Relaxed structures: Fm-3m PbTe(111) on R-3m KSmS2(0001)

6 cells of PbTe(111) on 8 of KSmS2(0001), with [1-21] along [2-1-10]; the film is strained by +3.2% and +3.2% in the plane and −4.2% along its normal. The learned potential PET-MAD placed the film on the substrate, for up to three pairs of terminations. DFT then relaxed up to 6 Å on each side of the interface, with the rest of the substrate held and the rest of the film rigid, and the same atoms of each slab alone.

The interface (24 K, 36 Pb, 48 S, 24 Sm and 36 Te atoms), relaxed in r2SCAN+rVV10:
168
Lattice="4.1143 7.1262 0 -12.343 7.1262 0 0 0 57.6" pbc="T T F"
K -6.172 3.595 7.261
K -2.057 3.595 7.261
K 2.057 3.595 7.261
K -6.172 10.722 7.261
S -4.115 2.396 9.07
S -0.001 2.396 9.07
S -6.172 5.921 9.117
S -2.058 5.921 9.117
S 2.056 5.921 9.117
S -8.229 9.523 9.07
S -4.115 9.523 9.07
S -6.172 13.048 9.117
Sm -10.287 8.286 10.509
Sm -6.173 8.286 10.509
Sm -2.058 8.286 10.509
Sm 2.056 8.286 10.509
Sm -8.233 4.771 10.574
Sm -4.118 4.771 10.574
Sm -0.004 4.771 10.574
Sm -8.233 11.898 10.574
S -0.001 0.022 11.994
S -2.058 3.542 11.995
S -8.23 7.148 11.994
S -4.115 7.148 11.994
S -0.001 7.148 11.994
S -10.287 10.668 11.995
S -6.173 10.668 11.995
S -2.058 10.668 11.995
K -4.114 2.375 14.113
K 0 2.375 14.113
K -10.286 5.939 14.113
K -6.171 5.939 14.113
K -2.057 5.939 14.113
K 2.057 5.938 14.113
K -8.229 9.502 14.113
K -4.114 9.502 14.113
S -2.057 1.188 16.238
S -8.229 4.751 16.238
S -4.114 4.751 16.238
S 0 4.751 16.238
S -10.286 8.314 16.238
S -6.172 8.314 16.238
S -2.057 8.314 16.238
S -8.229 11.877 16.238
Sm 0 0 17.756
Sm -6.171 3.563 17.756
Sm -2.057 3.563 17.756
Sm 2.057 3.563 17.756
Sm -8.229 7.126 17.756
Sm -4.114 7.126 17.756
Sm 0 7.126 17.756
Sm -6.172 10.689 17.756
S -4.114 2.375 19.274
S 0 2.375 19.274
S -10.286 5.938 19.274
S -6.171 5.939 19.274
S -2.057 5.939 19.274
S 2.057 5.938 19.274
S -8.229 9.502 19.274
S -4.114 9.502 19.274
K -2.057 1.188 21.399
K -8.229 4.751 21.399
K -4.114 4.751 21.399
K 0 4.751 21.399
K -10.286 8.314 21.399
K -6.172 8.314 21.399
K -2.057 8.314 21.399
K -8.229 11.877 21.399
S 0.004 0.02 23.516
S -2.049 3.542 23.541
S 2.025 3.535 23.511
S -8.206 7.113 23.494
S -4.133 7.114 23.514
S -0.002 7.133 23.513
S -6.161 10.676 23.474
S -2.053 10.686 23.506
Sm -6.163 5.902 25.037
Sm -2.044 5.936 25.044
Sm 2.045 5.936 25.024
Sm -8.238 9.51 24.963
Sm -4.085 9.504 24.953
Sm -6.167 13.059 24.97
Sm -0.029 2.368 25.073
Sm 0.005 9.486 25.087
S -8.214 11.866 26.397
S 0.013 4.723 26.536
S -4.09 4.76 26.507
S -2.105 8.338 26.487
S -4.134 11.862 26.529
S -10.197 8.28 26.603
S -6.216 8.3 26.579
S 2.032 8.269 26.58
Pb -8.09 7.369 28.427
K -10.069 10.829 28.534
K -0.476 6.957 28.688
K -4.11 9.305 28.698
K -6.442 11.973 28.789
Pb -1.083 2.376 29.181
Pb -4.984 4.667 29.273
Te -12.066 7.212 30.688
Te -7.714 9.4 30.703
Te -3.653 2.351 30.824
Te -3.609 6.854 30.843
Te -7.772 4.791 30.857
Te 0.349 4.641 31.037
Pb -6.382 7.091 32.517
Pb -10.568 9.367 32.519
Pb -2.264 4.686 32.707
Pb 1.919 6.982 32.664
Pb -2.331 9.496 32.739
Pb -6.359 11.858 32.72
Te -9.154 7.025 34.439
Te -5.052 9.494 34.406
Te -9.131 11.806 34.418
Te -0.89 2.257 34.476
Te -5.11 4.654 34.462
Te -0.962 7.106 34.453
Pb -3.669 2.31 36.236
Pb -7.784 4.685 36.236
Pb 0.445 4.685 36.236
Pb -11.898 7.06 36.236
Pb -3.669 7.061 36.236
Pb -7.783 9.436 36.236
Te -2.298 4.685 38.037
Te -6.412 7.061 38.037
Te 1.817 7.06 38.037
Te -10.526 9.436 38.037
Te -2.298 9.436 38.037
Te -6.412 11.811 38.037
Pb -0.926 2.31 39.837
Pb -5.041 4.685 39.837
Pb -9.155 7.061 39.837
Pb -0.926 7.06 39.837
Pb -5.041 9.436 39.837
Pb -9.155 11.811 39.837
Te -3.669 2.31 41.637
Te -7.784 4.685 41.637
Te 0.445 4.685 41.637
Te -11.898 7.06 41.637
Te -3.669 7.061 41.637
Te -7.783 9.436 41.637
Pb -2.298 4.685 43.437
Pb -6.412 7.061 43.437
Pb 1.817 7.06 43.437
Pb -10.526 9.436 43.437
Pb -2.298 9.436 43.437
Pb -6.412 11.811 43.437
Te -0.926 2.31 45.237
Te -5.041 4.685 45.237
Te -9.155 7.061 45.237
Te -0.926 7.06 45.237
Te -5.041 9.436 45.237
Te -9.155 11.811 45.237
Pb -3.705 2.248 46.907
Pb -7.819 4.624 46.907
Pb -11.934 6.999 46.907
Pb 0.403 4.617 47.211
Pb -3.711 6.993 47.211
Pb -7.826 9.368 47.211
Te -2.254 4.768 48.916
Te 1.779 6.983 48.929
Te -6.368 7.144 48.916
Te -2.336 9.359 48.929
Te -10.482 9.519 48.916
Te -6.45 11.734 48.929
Pb -0.963 6.989 50.365
Pb -5.077 9.364 50.365
Pb -9.191 11.739 50.365

The strained slab of Fm-3m PbTe(111) alone (36 Pb and 36 Te atoms), relaxed in r2SCAN+rVV10:
72
Lattice="4.1143 7.1262 0 -12.343 7.1262 0 0 0 34.56" pbc="T T F"
Pb -0.881 2.363 6.846
Pb -4.996 4.739 6.846
Pb -9.11 7.114 6.846
Te -3.644 2.329 8.215
Te -7.759 4.705 8.216
Te -11.873 7.079 8.216
Te 0.407 4.597 8.264
Te -3.708 6.972 8.264
Te -7.823 9.347 8.264
Pb -2.268 4.714 9.945
Pb -6.384 7.089 9.946
Pb -10.498 9.464 9.946
Pb 1.84 7.079 10.212
Pb -2.275 9.454 10.213
Pb -6.39 11.829 10.212
Te -0.958 2.235 11.912
Te -5.072 4.61 11.912
Te -9.187 6.985 11.912
Te -0.911 7.064 11.864
Te -5.026 9.44 11.864
Te -9.141 11.815 11.864
Pb -3.671 2.288 13.696
Pb -7.785 4.663 13.696
Pb 0.444 4.663 13.696
Pb -11.899 7.039 13.696
Pb -3.67 7.039 13.696
Pb -7.785 9.414 13.696
Te -2.299 4.663 15.496
Te -6.413 7.039 15.496
Te 1.815 7.039 15.496
Te -10.528 9.414 15.496
Te -2.299 9.414 15.496
Te -6.413 11.79 15.496
Pb -0.928 2.288 17.297
Pb -5.042 4.663 17.297
Pb -9.156 7.039 17.297
Pb -0.928 7.039 17.297
Pb -5.042 9.414 17.297
Pb -9.156 11.79 17.297
Te -3.671 2.288 19.097
Te -7.785 4.663 19.097
Te 0.444 4.663 19.097
Te -11.899 7.039 19.097
Te -3.67 7.039 19.097
Te -7.785 9.414 19.097
Pb -2.299 4.663 20.897
Pb -6.413 7.039 20.897
Pb 1.815 7.039 20.897
Pb -10.528 9.414 20.897
Pb -2.299 9.414 20.897
Pb -6.413 11.79 20.897
Te -0.928 2.288 22.697
Te -5.042 4.663 22.697
Te -9.156 7.039 22.697
Te -0.928 7.039 22.697
Te -5.042 9.414 22.697
Te -9.156 11.79 22.697
Pb -3.706 2.227 24.367
Pb -7.821 4.602 24.367
Pb -11.935 6.977 24.367
Pb 0.402 4.596 24.671
Pb -3.713 6.971 24.671
Pb -7.827 9.347 24.671
Te -2.255 4.747 26.376
Te 1.777 6.962 26.389
Te -6.369 7.122 26.376
Te -2.337 9.337 26.389
Te -10.484 9.497 26.376
Te -6.451 11.713 26.389
Pb -0.964 6.967 27.825
Pb -5.078 9.342 27.825
Pb -9.193 11.718 27.825
